Relaxed point defects in InSe (P63/mmc)

Each is one defect in a periodic cell, named by the atoms that it adds and removes. Nearby atoms may have rearranged, and its site needn't be the most stable one. Unless it was free, the lattice is the bulk crystal's, which may come from another functional.

One interstitial Se atom (In28Se29, charge +1, atomic moments summing to 0.5 μB), relaxed in r2SCAN+rVV10:
57
Lattice="-8.0333 6.9571 0 -10.0416 -3.4785 0 -2.0083 3.4785 16.9306" pbc="T T T"
Se -7.905 4.374 1.006
In -10.035 5.864 1.122
Se -8.071 -2.015 1.349
Se -2.026 1.503 1.43
Se -12.283 4.594 1.474
Se -14.036 1.197 1.604
Se -6.055 1.233 1.557
Se -10.031 1.262 1.57
In -16.203 2.483 2.157
In -10.029 -1.093 2.841
In -6.082 -1.062 2.83
In -8.044 2.463 2.842
In -4.07 2.34 2.853
In -12.013 2.369 2.856
Se -7.61 6.002 4.242
In -9.997 -1.143 5.583
In -4.047 2.334 5.6
In -11.996 2.356 5.596
In -8.036 2.45 5.63
In -14.092 5.9 5.603
In -6.14 5.944 6.321
Se -14.012 1.183 6.868
Se -10.022 1.224 6.87
Se -6.029 1.226 6.898
Se -1.998 1.484 7.024
Se -12.257 4.595 6.962
Se -16.067 4.937 7.096
In -10.03 5.864 7.362
Se -7.912 4.372 7.46
Se -12.014 2.254 9.97
Se -14.078 5.753 10.014
Se -6.006 5.815 10.035
Se -8.007 2.205 10.075
Se -4.043 2.27 10.064
Se -18.081 5.763 10.067
Se -10.069 5.79 10.158
In -14.037 1.148 11.254
In -10.053 1.128 11.326
In -12.156 4.524 11.291
In -7.953 4.545 11.271
In -16.072 4.637 11.347
In -6.015 1.069 11.351
In -10.053 8.185 11.367
In -7.998 4.564 14.031
In -4.034 4.725 14.023
In -10.066 1.142 14.083
In -16.028 4.61 14.117
In -12.067 4.57 14.058
In -14.134 8.005 14.109
In -9.976 8.04 14.124
Se -12.07 9.287 15.249
Se -10.025 5.682 15.279
Se -12.061 2.272 15.365
Se -8.043 2.28 15.351
Se -14.012 5.724 15.412
Se -18.037 5.783 15.352
Se -6.048 5.756 15.352

One interstitial Se atom (In28Se29, charge -1, atomic moments summing to 0.5 μB), relaxed in r2SCAN+rVV10:
57
Lattice="-8.0333 6.9571 0 -10.0416 -3.4785 0 -2.0083 3.4785 16.9306" pbc="T T T"
Se -15.683 4.4 1.21
Se -2.111 1.041 1.392
Se -10.025 1.284 1.413
Se -13.945 1.08 1.629
Se -11.929 4.569 1.636
Se -6.007 1.097 1.655
Se -7.923 4.628 1.654
In -9.861 -1.273 1.891
In -5.969 -1.275 2.883
In -15.933 2.334 2.906
In -8.027 2.257 2.866
In -3.934 2.262 2.899
In -9.946 5.803 2.868
In -11.979 2.235 2.967
Se -9.155 -1.676 4.29
In -11.007 -0.578 5.554
In -8.162 2.319 5.632
In -9.982 5.904 5.638
In -4.122 2.266 5.679
In -15.996 2.457 5.7
In -14.162 5.704 5.688
In -12.097 2.441 5.764
Se -7.996 4.677 6.834
Se -14.057 1.096 6.938
Se -6.175 1.141 6.861
Se -11.978 4.768 6.931
Se -2.175 1.123 7.083
Se -10.085 1.331 7.114
Se -15.796 4.488 7.248
Se -8 2.296 10.044
Se -3.996 2.308 10.048
Se -5.993 5.745 10.024
Se -18.048 5.784 10.015
Se -14.006 5.801 10.031
Se -10.005 5.758 10.027
Se -12.04 2.302 10.077
In -16.029 4.609 11.241
In -10.016 1.135 11.299
In -5.996 1.143 11.318
In -12.021 4.635 11.314
In -7.999 4.616 11.305
In -4.008 4.614 11.332
In -10.012 8.085 11.274
In -16.025 4.593 14.026
In -9.971 1.111 14.083
In -12.014 4.639 14.099
In -7.998 4.619 14.076
In -4.004 4.585 14.112
In -14.012 8.089 14.093
In -10.008 8.071 14.053
Se -11.997 2.283 15.333
Se -7.978 2.307 15.347
Se -18.029 5.729 15.313
Se -14.047 5.76 15.346
Se -9.989 5.773 15.366
Se -5.996 5.785 15.354
Se -11.989 9.219 15.367

In in place of one Se atom (In29Se27, charge +1), relaxed in r2SCAN+rVV10:
56
Lattice="-8.0333 6.9571 0 -10.0416 -3.4785 0 -2.0083 3.4785 16.9306" pbc="T T T"
Se -2.047 1.242 1.544
Se -14.04 1.263 1.537
Se -10.064 1.289 1.528
Se -6.069 1.252 1.53
Se -12.063 4.714 1.532
Se -8.021 -2.221 1.56
Se -8.04 4.707 1.555
In -10.058 -1.049 2.727
In -6.003 -1.056 2.803
In -16.062 2.398 2.781
In -12.052 2.417 2.843
In -8.051 2.4 2.834
In -4.056 2.422 2.775
In -10.053 5.869 2.781
In -10.067 -1.003 5.484
In -4.133 2.489 5.549
In -10.078 5.842 5.547
In -16.046 2.39 5.552
In -12.067 2.417 5.637
In -8.061 2.366 5.63
In -13.965 5.938 5.588
Se -2.068 1.276 6.719
Se -16.077 4.768 6.76
Se -10.071 1.221 6.909
Se -14.088 1.274 6.916
Se -6.035 1.269 6.916
Se -12.039 4.735 6.929
Se -8.042 4.758 6.869
In -8.086 7.291 8.704
Se -11.915 2.147 10.106
Se -8.035 2.231 10.081
Se -3.873 2.341 10.073
Se -14.17 5.674 10.137
Se -10.099 5.804 10.276
Se -6.059 5.921 10.316
In -5.924 1.108 11.275
In -9.937 0.895 11.413
In -13.987 1.143 11.403
In -12.141 4.479 11.389
In -8.067 4.523 11.426
In -9.737 8.319 11.357
In -16.386 4.938 11.47
In -14.012 8.08 14.068
In -10.012 1.091 14.222
In -16.098 4.639 14.235
In -12.063 4.576 14.159
In -8.014 4.563 14.185
In -3.995 4.613 14.181
In -9.958 8.131 14.17
Se -7.962 2.243 15.42
Se -14.032 5.796 15.405
Se -10.033 5.771 15.362
Se -6.012 5.759 15.425
Se -12.023 9.229 15.386
Se -12.021 2.281 15.45
Se -18.071 5.784 15.565

In in place of one Se atom (In29Se27, charge +3), relaxed in r2SCAN+rVV10:
56
Lattice="-8.0333 6.9571 0 -10.0416 -3.4785 0 -2.0083 3.4785 16.9306" pbc="T T T"
Se -10.043 1.253 1.547
Se -7.978 -2.347 1.565
Se -2.079 1.123 1.558
Se -14.064 1.175 1.663
Se -6.04 1.175 1.654
Se -8.046 4.641 1.674
Se -12.05 4.651 1.668
In -10.051 -1.14 2.598
In -6.035 -1.15 2.899
In -16.075 2.338 2.911
In -12.036 2.321 2.901
In -8.045 2.313 2.917
In -4.008 2.324 2.895
In -10.042 5.818 2.919
In -10.044 -1.143 5.347
In -12.104 2.338 5.696
In -7.968 2.294 5.716
In -4.021 2.392 5.692
In -10.027 5.739 5.711
In -14.019 5.845 5.698
In -6.077 5.778 5.707
Se -10.051 1.046 6.909
Se -1.906 1.224 6.891
Se -16.188 4.729 6.9
Se -14.093 1.202 7.002
Se -5.968 1.167 7.012
Se -12.061 4.64 7.001
Se -8.045 4.603 7.015
In -10.069 -1.143 8.847
Se -12 2.25 9.973
Se -8.074 2.275 9.973
Se -3.993 2.336 9.983
Se -14.106 5.728 9.989
Se -10.019 5.825 9.968
Se -6.032 5.833 9.987
In -6.036 1.127 11.236
In -12.024 4.611 11.244
In -14.048 1.164 11.281
In -8.028 4.637 11.263
In -10.154 8.06 11.355
In -10.031 1.365 11.451
In -15.905 4.516 11.458
In -12.04 4.622 14.041
In -8.023 4.613 14.047
In -14.052 8.102 14.021
In -4.023 4.636 14.066
In -10.03 1.135 14.245
In -10.011 8.116 14.165
In -16.086 4.633 14.256
Se -7.977 2.316 15.35
Se -14.014 5.807 15.33
Se -10.024 5.763 15.314
Se -12.057 9.264 15.311
Se -12.072 2.33 15.351
Se -6.031 5.749 15.365
Se -18.086 5.782 15.458

In in place of one Se atom (In29Se27, charge -1), relaxed in r2SCAN+rVV10:
56
Lattice="-8.0333 6.9571 0 -10.0416 -3.4785 0 -2.0083 3.4785 16.9306" pbc="T T T"
Se -8.042 -2.292 1.533
Se -14.119 1.192 1.522
Se -10.089 1.225 1.526
Se -6.061 1.169 1.53
Se -2.074 1.173 1.532
Se -12.112 4.676 1.538
Se -8.068 4.678 1.524
In -10.078 -1.125 2.7
In -6.061 -1.124 2.838
In -16.109 2.351 2.812
In -12.114 2.355 2.785
In -8.048 2.358 2.78
In -4.067 2.358 2.791
In -10.082 5.801 2.796
In -10.095 -1.126 5.457
In -12.143 2.384 5.558
In -8.043 2.387 5.557
In -4.104 2.378 5.571
In -14.095 5.847 5.63
In -10.112 5.772 5.575
In -6.085 5.82 5.606
Se -10.094 1.207 6.74
Se -2.067 1.184 6.756
Se -14.116 1.204 6.882
Se -6.076 1.21 6.886
Se -16.172 4.7 6.851
Se -12.113 4.655 6.904
Se -8.092 4.676 6.883
In -10.252 -1.008 9.074
Se -3.829 2.315 10.123
Se -7.789 2.352 10.085
Se -10.078 5.621 10.074
Se -11.818 2.055 10.191
Se -14.092 5.64 10.201
Se -6.027 6.012 10.208
In -5.816 1.072 11.31
In -14.041 1.17 11.346
In -7.978 4.641 11.345
In -9.647 7.994 11.261
In -9.597 0.871 11.364
In -12.016 4.444 11.374
In -16.438 4.975 11.488
In -10.007 1.125 14.137
In -8.031 4.606 14.13
In -4.022 4.62 14.132
In -14.01 8.084 14.098
In -10.07 8.059 14.065
In -12.029 4.58 14.151
In -16.104 4.653 14.226
Se -12.042 2.267 15.424
Se -7.966 2.287 15.406
Se -10.025 5.737 15.432
Se -14.012 5.784 15.425
Se -6.021 5.764 15.424
Se -12.044 9.265 15.408
Se -18.145 5.783 15.474

In in place of one Se atom (In29Se27, charge -3), loosely relaxed in r2SCAN+rVV10:
56
Lattice="-8.0333 6.9571 0 -10.0416 -3.4785 0 -2.0083 3.4785 16.9306" pbc="T T T"
Se -6.024 1.139 1.542
Se -14.072 1.165 1.523
Se -8.042 4.66 1.51
Se -8.027 -2.302 1.605
Se -10.044 1.181 1.604
Se -2.016 1.174 1.59
Se -12.08 4.65 1.564
In -10.043 -1.141 2.839
In -16.073 2.295 2.816
In -12.085 2.329 2.849
In -4.046 2.342 2.829
In -7.993 2.359 2.841
In -10.041 5.781 2.821
In -6.007 -1.138 2.878
In -10.045 -1.191 5.616
In -11.994 2.295 5.639
In -8.13 2.337 5.635
In -4.052 2.259 5.612
In -6.019 5.741 5.596
In -10.083 5.78 5.607
In -14.047 5.775 5.659
Se -14.057 1.125 6.858
Se -2.013 1.134 6.9
Se -6.088 1.166 6.884
Se -16.084 4.592 6.887
Se -12.048 4.607 6.929
Se -8.057 4.666 6.898
Se -10.055 1.064 6.998
In -10.048 -1.136 9.242
Se -4.068 2.297 10.088
Se -10.058 5.716 10.136
Se -13.946 5.845 10.091
Se -5.971 5.777 10.132
Se -12.103 2.389 10.154
Se -8.04 2.378 10.172
In -16.252 4.836 11.127
In -9.819 8.256 11.146
In -10.094 0.867 11.193
In -6.043 1.172 11.359
In -4.007 4.596 11.357
In -12.061 4.658 11.438
In -8.008 4.683 11.372
In -10.033 1.166 14.016
In -15.999 4.651 13.965
In -10.042 8.093 13.98
In -4.001 4.633 14.139
In -8.012 4.654 14.149
In -14.022 8.124 14.144
In -12.042 4.652 14.203
Se -18.043 5.77 15.318
Se -12.035 2.308 15.432
Se -8.007 2.322 15.403
Se -10.008 5.806 15.441
Se -5.991 5.827 15.399
Se -12.007 9.277 15.418
Se -14.045 5.821 15.453

In in place of one Se atom (In29Se27, charge +2, atomic moments summing to 0.6 μB), loosely relaxed in r2SCAN+rVV10:
56
Lattice="-8.0333 6.9571 0 -10.0416 -3.4785 0 -2.0083 3.4785 16.9306" pbc="T T T"
Se -8.03 -2.191 1.567
Se -14.046 1.272 1.572
Se -10.059 1.34 1.556
Se -6.07 1.288 1.613
Se -2.058 1.273 1.56
Se -12.094 4.747 1.569
Se -8.053 4.723 1.567
In -10.067 -1.009 2.722
In -16.076 2.426 2.782
In -4.039 2.442 2.841
In -10.062 5.897 2.787
In -6.037 -1.038 2.853
In -12.062 2.444 2.87
In -8.06 2.446 2.896
In -10.072 -0.948 5.479
In -16.067 2.406 5.558
In -4.123 2.522 5.631
In -10.087 5.859 5.559
In -8.063 2.414 5.703
In -12.077 2.451 5.666
In -13.979 5.97 5.653
Se -2.017 1.283 6.767
Se -16.132 4.776 6.794
Se -10.082 1.25 6.944
Se -8.055 4.84 6.921
Se -14.104 1.32 6.951
Se -6.036 1.295 6.98
Se -12.044 4.769 6.966
In -8.077 7.469 8.756
Se -8.021 2.181 10.032
Se -3.868 2.27 10.022
Se -11.933 2.116 10.05
Se -14.171 5.624 10.093
Se -10.056 5.72 10.164
Se -6.055 5.814 10.187
In -5.926 1.053 11.24
In -12.116 4.456 11.321
In -3.951 4.551 11.343
In -9.805 8.178 11.34
In -9.946 1.026 11.428
In -8.042 4.483 11.374
In -16.299 4.755 11.456
In -14.005 8.064 14.032
In -12.025 4.574 14.102
In -8.005 4.557 14.14
In -3.999 4.597 14.128
In -9.972 8.093 14.165
In -10.001 1.071 14.253
In -16.083 4.605 14.259
Se -7.945 2.238 15.386
Se -12.029 2.275 15.396
Se -10.016 5.74 15.352
Se -6.004 5.724 15.408
Se -14.005 5.77 15.355
Se -12.023 9.218 15.352
Se -18.07 5.748 15.529

In in place of one Se atom (In29Se27, charge -2, atomic moments summing to 0.6 μB), relaxed in r2SCAN+rVV10:
56
Lattice="-8.0333 6.9571 0 -10.0416 -3.4785 0 -2.0083 3.4785 16.9306" pbc="T T T"
Se -14.116 1.214 1.518
Se -6.067 1.187 1.531
Se -12.115 4.687 1.541
Se -8.076 4.694 1.519
Se -8.053 -2.272 1.559
Se -10.091 1.217 1.565
Se -2.068 1.198 1.566
In -10.074 -1.12 2.778
In -16.111 2.355 2.816
In -12.118 2.368 2.806
In -8.051 2.381 2.796
In -4.08 2.385 2.803
In -10.086 5.815 2.806
In -6.05 -1.103 2.853
In -10.097 -1.122 5.552
In -4.111 2.345 5.584
In -16.105 2.35 5.606
In -12.132 2.362 5.588
In -8.075 2.385 5.579
In -14.094 5.825 5.642
In -10.117 5.796 5.589
Se -10.101 1.215 6.814
Se -2.081 1.184 6.812
Se -14.118 1.181 6.886
Se -6.103 1.207 6.89
Se -12.1 4.646 6.912
Se -16.151 4.686 6.89
Se -8.089 4.686 6.877
In -10.12 -1.154 9.175
Se -3.914 2.269 10.095
Se -7.874 2.358 10.102
Se -10.051 5.637 10.101
Se -14.029 5.73 10.143
Se -11.955 2.22 10.153
Se -5.961 5.865 10.158
In -9.792 0.843 11.227
In -9.7 8.072 11.228
In -5.896 1.115 11.332
In -7.965 4.644 11.349
In -3.979 4.586 11.337
In -16.36 4.878 11.333
In -12.047 4.53 11.384
In -10.002 1.113 14.037
In -10.051 8.055 14.041
In -16.034 4.626 14.111
In -8.009 4.605 14.133
In -3.99 4.593 14.125
In -14.001 8.085 14.122
In -12.021 4.599 14.157
Se -12.011 2.263 15.404
Se -7.983 2.276 15.393
Se -10.004 5.743 15.438
Se -18.08 5.764 15.396
Se -14.005 5.783 15.443
Se -5.987 5.761 15.408
Se -12.018 9.247 15.432

Se in place of one In atom (In27Se29, charge +1), relaxed in r2SCAN+rVV10:
56
Lattice="-8.0333 6.9571 0 -10.0416 -3.4785 0 -2.0083 3.4785 16.9306" pbc="T T T"
Se -14.12 1.15 1.518
Se -6.076 1.142 1.527
Se -12.06 4.55 1.51
Se -8.043 4.64 1.53
Se -10.099 1.326 1.62
Se -7.93 -2.323 1.685
Se -2.197 1.092 1.708
Se -10.04 -1.155 2.481
In -5.883 -1.103 2.883
In -16.094 2.226 2.884
In -12.204 2.321 2.907
In -7.995 2.355 2.878
In -4.176 2.375 2.893
In -10.079 5.643 2.862
In -10.054 -1.157 5.369
In -10.062 5.68 5.627
In -13.983 5.833 5.647
In -12.153 2.342 5.672
In -7.994 2.335 5.651
In -4.112 2.37 5.658
In -6.054 5.721 5.654
Se -10.075 1.087 6.715
Se -1.982 1.167 6.656
Se -16.129 4.677 6.687
Se -6.043 1.146 6.97
Se -14.104 1.164 6.992
Se -12.066 4.624 6.982
Se -8.06 4.619 6.965
Se -12.017 2.306 10.046
Se -18.056 5.789 10.038
Se -8.016 2.308 10.062
Se -3.986 2.301 10.058
Se -14.044 5.783 10.057
Se -10.021 5.799 10.053
Se -6.005 5.796 10.057
In -10.026 1.138 11.33
In -6.006 1.148 11.327
In -14.035 1.153 11.316
In -16.062 4.637 11.332
In -12.03 4.627 11.318
In -8.019 4.634 11.325
In -10.012 8.113 11.337
In -10.028 1.147 14.113
In -16.051 4.626 14.114
In -12.027 4.615 14.102
In -8.01 4.624 14.11
In -3.992 4.629 14.103
In -14.033 8.099 14.113
In -10.023 8.105 14.123
Se -12.027 2.305 15.399
Se -8.01 2.3 15.38
Se -18.05 5.79 15.393
Se -14.027 5.774 15.38
Se -10.019 5.776 15.382
Se -5.996 5.782 15.38
Se -12.029 9.273 15.388

Se in place of one In atom (In27Se29, charge -1), relaxed in r2SCAN+rVV10:
56
Lattice="-8.0333 6.9571 0 -10.0416 -3.4785 0 -2.0083 3.4785 16.9306" pbc="T T T"
Se -10.121 1.489 1.163
Se -2.062 1.237 1.427
Se -12.172 4.682 1.544
Se -6.131 1.175 1.588
Se -14.21 1.292 1.577
Se -8.042 4.744 1.556
Se -8.383 -2.106 1.995
In -12.008 2.295 2.678
In -8.234 2.322 2.701
In -3.99 2.331 2.668
In -10.115 5.96 2.664
In -6.054 -1.109 2.88
In -16.182 2.33 2.98
Se -9.488 -0.716 3.577
In -12.046 2.237 5.478
In -8.064 2.293 5.484
In -4.005 2.28 5.464
In -10.044 5.717 5.46
In -14.042 5.745 5.646
In -6.015 5.697 5.739
In -9.908 -1.355 6.044
Se -6.042 1.171 6.8
Se -12.001 4.542 6.824
Se -2.084 1.036 6.86
Se -13.991 1.055 6.864
Se -10.044 1.146 6.866
Se -8.102 4.579 6.883
Se -15.876 4.477 7.119
Se -12.052 2.307 10.032
Se -8.014 2.293 10.006
Se -4.003 2.302 10.034
Se -5.999 5.742 10.048
Se -18.074 5.776 10.012
Se -10.028 5.77 10.037
Se -14.02 5.79 10.055
In -10.033 1.149 11.27
In -6.018 1.158 11.314
In -16.059 4.613 11.27
In -12.027 4.614 11.332
In -8.026 4.599 11.305
In -3.993 4.608 11.342
In -10.038 8.092 11.303
In -16.081 4.631 14.049
In -10.036 1.156 14.051
In -12.036 4.623 14.119
In -8.013 4.629 14.086
In -3.997 4.625 14.132
In -14.062 8.113 14.096
In -10.04 8.112 14.088
Se -18.066 5.805 15.34
Se -14.079 5.778 15.325
Se -10.006 5.792 15.349
Se -6.015 5.807 15.349
Se -12.01 2.298 15.373
Se -8.042 2.303 15.358
Se -12.043 9.25 15.369

Se in place of one In atom (In27Se29, charge -3), loosely relaxed in r2SCAN+rVV10:
56
Lattice="-8.0333 6.9571 0 -10.0416 -3.4785 0 -2.0083 3.4785 16.9306" pbc="T T T"
Se -10.129 1.491 1.04
Se -15.88 4.463 1.107
Se -2.063 1.149 1.393
Se -14.112 1.092 1.636
Se -12.112 4.662 1.649
Se -6.162 1.143 1.667
Se -8.051 4.516 1.685
In -6.3 -1.267 2.742
In -11.955 2.221 2.67
In -3.957 2.185 2.735
In -16.148 2.468 2.678
In -10.033 5.898 2.68
In -8.375 1.932 2.886
Se -9.546 -0.687 3.64
In -11.949 2.319 5.479
In -3.989 2.335 5.512
In -16.065 2.48 5.481
In -14.114 5.793 5.516
In -10.01 5.909 5.478
In -8.111 2.428 5.603
In -9.929 -1.01 6.053
Se -14.055 1.221 6.729
Se -6.05 1.198 6.787
Se -12.017 4.686 6.758
Se -8.006 4.783 6.842
Se -2.04 1.2 6.944
Se -10.064 1.396 7.136
Se -15.93 4.61 7.091
Se -4.035 2.301 10.043
Se -10.058 5.739 10.035
Se -6.003 5.735 10.026
Se -12.074 2.283 10.108
Se -8.035 2.271 10.069
Se -18.091 5.777 10.068
Se -14.038 5.775 10.078
In -16.074 4.581 11.294
In -8.027 4.612 11.309
In -10.074 8.065 11.303
In -10.05 1.135 11.366
In -6.023 1.141 11.355
In -12.053 4.61 11.373
In -4.04 4.592 11.383
In -16.089 4.598 14.072
In -8.004 4.631 14.084
In -14.056 8.098 14.133
In -10.049 8.057 14.087
In -10.034 1.123 14.157
In -12.054 4.609 14.161
In -4.017 4.58 14.176
Se -12.042 2.282 15.406
Se -8.019 2.32 15.374
Se -18.09 5.726 15.36
Se -14.099 5.763 15.362
Se -10.009 5.755 15.374
Se -6.019 5.78 15.389
Se -12.028 9.204 15.41

Se in place of one In atom (In27Se29, charge -2, atomic moments summing to 0.6 μB), relaxed in r2SCAN+rVV10:
56
Lattice="-8.0333 6.9571 0 -10.0416 -3.4785 0 -2.0083 3.4785 16.9306" pbc="T T T"
Se -10.123 1.464 1.126
Se -2.089 1.183 1.368
Se -8.147 -2.277 1.553
Se -14.134 1.195 1.584
Se -6.125 1.165 1.622
Se -8.041 4.644 1.606
Se -12.117 4.658 1.593
In -11.972 2.254 2.699
In -3.957 2.273 2.697
In -10.067 5.948 2.673
In -6.147 -1.189 2.805
In -8.272 2.187 2.76
In -16.128 2.409 2.818
Se -9.56 -0.721 3.55
In -11.99 2.28 5.505
In -8.11 2.342 5.528
In -3.994 2.313 5.484
In -10.029 5.833 5.472
In -16.056 2.353 5.597
In -14.085 5.768 5.574
In -9.933 -1.17 5.988
Se -14.029 1.142 6.802
Se -6.052 1.19 6.772
Se -12.013 4.628 6.789
Se -8.052 4.678 6.835
Se -2.066 1.128 6.905
Se -10.047 1.27 7.022
Se -15.921 4.553 7.086
Se -8.025 2.277 10.041
Se -6.01 5.736 10.045
Se -18.086 5.774 10.046
Se -12.062 2.29 10.076
Se -4.014 2.292 10.052
Se -14.034 5.777 10.07
Se -10.041 5.755 10.056
In -10.04 1.136 11.327
In -6.022 1.143 11.338
In -16.073 4.596 11.289
In -8.028 4.594 11.321
In -10.049 8.078 11.325
In -12.045 4.608 11.356
In -4.019 4.598 11.363
In -10.034 1.135 14.115
In -16.089 4.612 14.071
In -12.046 4.614 14.143
In -8.016 4.617 14.102
In -14.061 8.093 14.119
In -10.045 8.086 14.113
In -4.012 4.597 14.154
Se -12.031 2.287 15.387
Se -8.028 2.297 15.384
Se -18.074 5.766 15.372
Se -14.089 5.761 15.352
Se -10.011 5.768 15.375
Se -6.022 5.788 15.373
Se -12.045 9.225 15.396
